Relaxed surfaces of CaDy2WTa2N6 (Cmcm)

Miller indices refer to the conventional cell with roughly a = 9.4 Å, b = 5.4 Å, c = 11.2 Å. A slab's termination, or an adsorbate's site, needn't be the most stable one. Unless it was free, the lattice is the bulk crystal's, which may come from another functional.

A (001) slab (4 Ca, 8 Dy, 24 N, 8 Ta and 4 W atoms), relaxed in r2SCAN:
48
Lattice="5.4156 0 0 0 9.3671 0 0 0 26.4749" pbc="T T F"
Ca 2.687 4.647 7.76
Dy 2.758 1.332 7.944
Dy 5.401 6.473 7.933
N 1.844 3.033 9.134
N 4.529 4.761 9.143
N 4.461 1.505 9.248
N 1.767 6.241 9.18
N 4.511 7.845 9.272
N 1.844 9.356 9.277
Ta 0.847 1.557 10.425
Ta 3.638 3.15 10.424
W 0.903 4.635 10.419
Ta 3.57 6.268 10.454
Ta 0.929 7.851 10.476
W 3.64 9.324 10.504
N 4.495 1.569 11.745
N 1.799 3.108 11.687
N 4.535 4.688 11.701
N 1.79 6.242 11.717
N 1.821 0.013 11.766
N 4.514 7.795 11.765
Dy 2.701 1.569 13.22
Ca 2.711 4.678 13.204
Dy 0.006 6.244 13.199
Ca 5.412 0.006 13.271
Dy 0.007 3.115 13.255
Dy 2.702 7.806 13.276
N 3.628 3.115 14.73
N 0.886 4.67 14.709
N 3.61 6.256 14.71
N 0.909 1.575 14.788
N 0.918 7.809 14.758
N 3.589 9.363 14.774
W 4.483 4.727 15.971
Ta 1.779 6.2 15.999
Ta 4.553 7.782 16.021
W 1.804 0.048 16.055
Ta 4.486 1.534 16.051
Ta 1.861 3.126 16.05
N 3.663 3.179 17.227
N 0.864 4.695 17.198
N 3.613 6.206 17.203
N 0.864 1.651 17.341
N 0.941 7.81 17.295
N 3.595 9.29 17.332
Dy 5.365 3.351 18.53
Dy 2.723 7.578 18.542
Ca 0.021 0.037 18.715

A (001) slab (2 Ca, 4 Dy, 12 N, 4 Ta and 2 W atoms), relaxed in r2SCAN with the first 12 atoms held:
24
Lattice="5.41 0 0 2.6994 4.6884 0 0 0 24.9713" pbc="T T F"
N 3.594 0 10.228
N 0.906 1.574 10.228
N 3.609 3.114 10.23
Ca 0 0 11.734
Dy 2.703 1.563 11.734
Dy 5.407 3.126 11.734
N 1.816 0 13.24
N 4.5 1.574 13.237
N 1.793 3.114 13.24
Ta 3.614 0 14.518
Ta 0.896 1.556 14.518
W 3.599 3.133 14.518
N 3.544 3.227 7.845
N 3.504 0.248 7.853
N 6.146 1.775 7.853
Ta 1.72 0.077 8.793
Ta 7.184 3.236 8.793
W 4.489 1.593 8.884
N 1.79 0.007 15.794
N 4.507 1.562 15.793
N 7.21 3.141 15.794
Dy 2.694 1.588 17.219
Dy 5.389 3.146 17.219
Ca 5.4 0.017 17.564

A (310) slab (8 Ca, 16 Dy, 48 N, 16 Ta and 8 W atoms), relaxed in r2SCAN:
96
Lattice="9.3769 0 0 0 11.1349 0 0 0 27.0698" pbc="T T F"
Ta 0.066 2.784 7.985
W 3.136 2.784 8.03
Ta 6.233 2.784 7.966
N 1.555 1.471 8.578
N 4.718 1.469 8.601
N 7.811 1.496 8.555
N 1.555 4.096 8.578
N 4.718 4.098 8.601
N 7.811 4.071 8.555
Ca 9.375 5.72 9.247
Ca 9.375 10.982 9.247
Dy 3.128 5.589 9.387
Dy 6.268 5.608 9.427
Dy 3.128 11.114 9.387
Dy 6.268 11.095 9.427
Ta 4.709 2.784 10.445
W 7.843 2.784 10.43
N 1.6 7.032 10.419
N 4.713 7.049 10.395
N 7.781 7.053 10.438
N 7.781 9.649 10.438
N 1.6 9.67 10.419
N 4.713 9.654 10.395
Ta 1.531 2.784 10.456
N 3.111 1.483 11.244
N 3.111 4.085 11.244
N 0.01 1.493 11.289
N 6.268 1.485 11.25
N 0.01 4.074 11.289
N 6.268 4.082 11.25
Ta 0.001 8.351 11.269
Ta 3.145 8.351 11.261
W 6.246 8.351 11.291
Dy 1.561 0.015 12.163
Ca 4.688 0.017 12.185
Dy 7.828 0.029 12.168
Dy 7.828 5.538 12.168
Dy 1.561 5.553 12.163
Ca 4.688 5.55 12.185
N 0.001 7.079 13.045
N 0.001 9.623 13.045
Ta 0.007 2.784 13.134
W 3.139 2.784 13.121
Ta 6.241 2.784 13.113
N 3.113 7.081 13.056
N 6.269 7.08 13.064
N 3.113 9.622 13.056
N 6.269 9.622 13.064
W 1.553 8.351 13.949
Ta 4.685 8.351 13.936
N 1.579 1.513 14.014
N 4.691 1.511 14.025
N 7.8 1.512 14.006
N 1.579 4.054 14.014
N 4.691 4.056 14.025
N 7.8 4.055 14.006
Ta 7.828 8.351 13.957
Ca 0.004 5.585 14.885
Dy 3.131 5.582 14.907
Dy 6.241 5.597 14.902
Ca 0.004 11.117 14.885
Dy 3.131 11.12 14.907
Dy 6.241 11.106 14.902
Ta 1.547 2.784 15.809
Ta 4.691 2.784 15.801
W 7.823 2.784 15.779
N 1.581 7.05 15.826
N 4.682 7.06 15.781
N 7.801 7.053 15.82
N 4.682 9.642 15.781
N 7.801 9.65 15.82
N 1.581 9.652 15.826
N 6.288 1.486 16.631
N 6.288 4.082 16.631
Ta 3.161 8.351 16.614
W 6.225 8.351 16.64
Ta 9.359 8.351 16.625
N 3.091 1.465 16.651
N 9.355 1.481 16.674
N 3.091 4.103 16.651
N 9.355 4.086 16.674
Dy 7.801 0.04 17.642
Dy 7.801 5.527 17.642
Dy 1.564 0.021 17.683
Dy 1.564 5.546 17.683
Ca 4.693 0.153 17.823
Ca 4.693 5.415 17.823
N 3.136 7.039 18.491
N 9.35 7.037 18.468
N 6.258 7.064 18.515
N 6.258 9.639 18.515
N 3.136 9.664 18.491
N 9.35 9.666 18.468
W 1.556 8.351 19.04
Ta 4.625 8.351 19.085
Ta 7.836 8.351 19.104

A (010) slab (8 Ca, 16 Dy, 48 N, 16 Ta and 8 W atoms), relaxed in r2SCAN:
96
Lattice="9.3671 0 0 0 11.1349 0 0 0 27.082" pbc="T T F"
Ta 1.618 2.784 7.963
Ta 7.749 2.784 7.963
W 4.684 2.784 8.051
N 0 1.486 8.566
N 3.117 1.474 8.589
N 6.25 1.474 8.589
N 0 4.081 8.566
N 3.117 4.093 8.589
N 6.25 4.093 8.589
Ca 4.684 5.726 9.217
Ca 4.684 10.976 9.217
Dy 1.567 5.597 9.421
Dy 7.8 5.597 9.421
Dy 1.567 11.105 9.421
Dy 7.8 11.105 9.421
W 0 2.784 10.42
N 0 7.028 10.387
N 3.116 7.054 10.433
N 6.251 7.054 10.433
N 3.116 9.649 10.433
N 6.251 9.649 10.433
N 0 9.674 10.387
Ta 3.134 2.784 10.458
Ta 6.233 2.784 10.458
N 1.575 1.486 11.252
N 4.684 1.494 11.3
N 7.792 1.486 11.252
N 1.575 4.082 11.252
N 4.684 4.073 11.3
N 7.792 4.082 11.252
Ta 1.557 8.351 11.272
W 4.684 8.351 11.282
Ta 7.81 8.351 11.272
Ca 0 0.017 12.193
Dy 3.136 0.015 12.169
Dy 6.231 0.015 12.169
Ca 0 5.55 12.193
Dy 3.136 5.553 12.169
Dy 6.231 5.553 12.169
Ta 1.555 2.784 13.118
W 4.684 2.784 13.147
Ta 7.812 2.784 13.118
N 1.577 7.083 13.066
N 4.684 7.074 13.061
N 7.79 7.083 13.066
N 1.577 9.62 13.066
N 4.684 9.628 13.061
N 7.79 9.62 13.066
W 0 8.351 13.935
N 0 1.507 14.021
N 3.106 1.515 14.016
N 6.261 1.515 14.016
N 0 4.061 14.021
N 3.106 4.052 14.016
N 6.261 4.052 14.016
Ta 3.128 8.351 13.964
Ta 6.239 8.351 13.964
Dy 1.547 5.582 14.913
Ca 4.684 5.585 14.889
Dy 7.82 5.582 14.913
Dy 1.547 11.12 14.913
Ca 4.684 11.118 14.889
Dy 7.82 11.12 14.913
W 0 2.784 15.8
Ta 3.126 2.784 15.81
Ta 6.241 2.784 15.81
N 0 7.062 15.782
N 3.109 7.053 15.83
N 6.259 7.053 15.83
N 0 9.641 15.782
N 3.109 9.649 15.83
N 6.259 9.649 15.83
N 1.568 1.486 16.649
N 7.799 1.486 16.649
N 1.568 4.081 16.649
N 7.799 4.081 16.649
Ta 1.55 8.351 16.624
Ta 7.817 8.351 16.624
N 4.684 1.46 16.695
N 4.684 4.107 16.695
W 4.684 8.351 16.662
Dy 3.117 0.03 17.661
Dy 6.251 0.03 17.661
Dy 3.117 5.537 17.661
Dy 6.251 5.537 17.661
Ca 0 0.159 17.865
Ca 0 5.409 17.865
N 1.567 7.042 18.493
N 7.801 7.042 18.493
N 4.684 7.053 18.516
N 4.684 9.649 18.516
N 1.567 9.661 18.493
N 7.801 9.661 18.493
W 0 8.351 19.031
Ta 3.065 8.351 19.119
Ta 6.302 8.351 19.119

A (312) slab (10 Ca, 20 Dy, 60 N, 20 Ta and 10 W atoms), relaxed in r2SCAN:
120
Lattice="9.3769 0 0 0.0065 12.3796 0 0 0 27.9875" pbc="T T F"
N 9.379 9.592 7.867
N 1.662 0.704 8.396
N 7.637 0.722 8.421
Dy 1.568 10.923 8.82
Dy 7.837 10.916 8.816
Ca 4.7 10.987 8.825
Ca 0.018 4.753 8.853
N 1.631 6.55 8.907
N 4.709 6.465 8.932
N 7.787 6.539 8.915
Ta 0.011 8.019 8.933
Dy 3.133 4.726 9.008
Dy 6.28 4.683 9.002
W 3.201 7.916 9.042
Ta 6.191 7.936 8.979
N 4.699 2.912 9.197
N 1.599 3.085 9.39
N 7.834 3.084 9.358
Ta 0.046 1.424 9.513
W 6.367 1.401 9.618
Ta 3.064 1.46 9.592
N 7.813 8.771 10.144
N 1.583 8.769 10.159
N 4.719 8.783 10.194
N 0.023 11.866 10.458
N 3.135 11.888 10.534
N 6.275 11.885 10.55
Ta 1.555 6.805 11.215
Ta 4.704 6.786 11.227
W 7.84 6.805 11.199
N 3.119 5.279 11.347
N 6.276 5.273 11.334
N 0.009 5.29 11.379
Ca 4.699 3.537 11.525
Ca 0.014 9.798 11.547
Dy 3.131 9.811 11.509
Dy 6.272 9.807 11.525
Dy 1.552 3.575 11.563
Dy 7.845 3.568 11.551
N 0.015 1.782 11.675
N 3.114 1.797 11.718
N 6.264 1.795 11.737
W 1.56 0.243 11.944
Ta 7.84 0.244 11.942
Ta 4.691 0.257 11.942
N 6.274 7.57 12.543
N 0.011 7.577 12.564
N 3.122 7.564 12.552
N 1.59 10.707 13.028
N 4.7 10.722 13.015
N 7.814 10.704 13.036
Ta 0.004 5.639 13.614
W 3.142 5.632 13.602
Ta 6.251 5.634 13.603
N 1.579 4.113 13.872
N 4.695 4.105 13.862
N 7.811 4.111 13.868
Ca 0.007 2.364 13.994
Dy 3.124 2.367 13.995
Dy 6.266 2.362 13.993
Dy 7.816 8.548 13.992
Dy 1.581 8.56 13.996
Ca 4.698 8.554 13.994
N 1.578 0.618 14.12
N 4.695 0.624 14.125
N 7.811 0.616 14.116
Ta 0.016 11.469 14.374
Ta 3.145 11.474 14.385
W 6.254 11.476 14.386
N 1.582 6.404 14.952
N 4.696 6.386 14.973
N 7.806 6.401 14.96
N 0.009 9.531 15.424
N 3.122 9.538 15.445
N 6.274 9.544 15.435
Ta 1.55 4.484 16.045
Ta 4.699 4.472 16.045
W 7.83 4.485 16.044
N 3.126 2.934 16.251
N 6.276 2.931 16.27
N 9.375 2.947 16.312
Dy 1.545 1.161 16.437
Dy 7.838 1.153 16.424
Ca 0.006 7.31 16.441
Ca 4.691 1.192 16.463
Dy 3.124 7.301 16.463
Dy 6.266 7.297 16.479
N 0.011 11.818 16.609
N 6.277 11.829 16.64
N 3.12 11.835 16.653
W 1.557 10.303 16.788
Ta 4.692 10.322 16.761
Ta 7.841 10.303 16.773
N 3.122 5.223 17.437
N 6.262 5.22 17.454
N 9.374 5.242 17.529
N 1.583 8.337 17.844
N 4.678 8.325 17.794
N 7.814 8.339 17.828
W 3.023 3.327 18.37
Ta 6.326 3.268 18.396
Ta 9.344 3.304 18.474
N 1.556 1.644 18.63
N 7.791 1.643 18.598
N 4.69 1.816 18.791
W 6.196 9.192 18.945
Dy 3.11 0.045 18.985
Dy 6.257 0.002 18.979
Ta 3.206 9.172 19.009
Ta 0.009 9.089 19.054
N 1.609 10.569 19.073
N 4.687 10.643 19.055
N 7.766 10.558 19.08
Ca 9.378 12.355 19.135
Ca 4.696 6.121 19.162
Dy 1.56 6.192 19.171
Dy 7.828 6.185 19.168
N 1.753 4.006 19.567
N 7.728 4.024 19.591
N 0.017 7.516 20.12
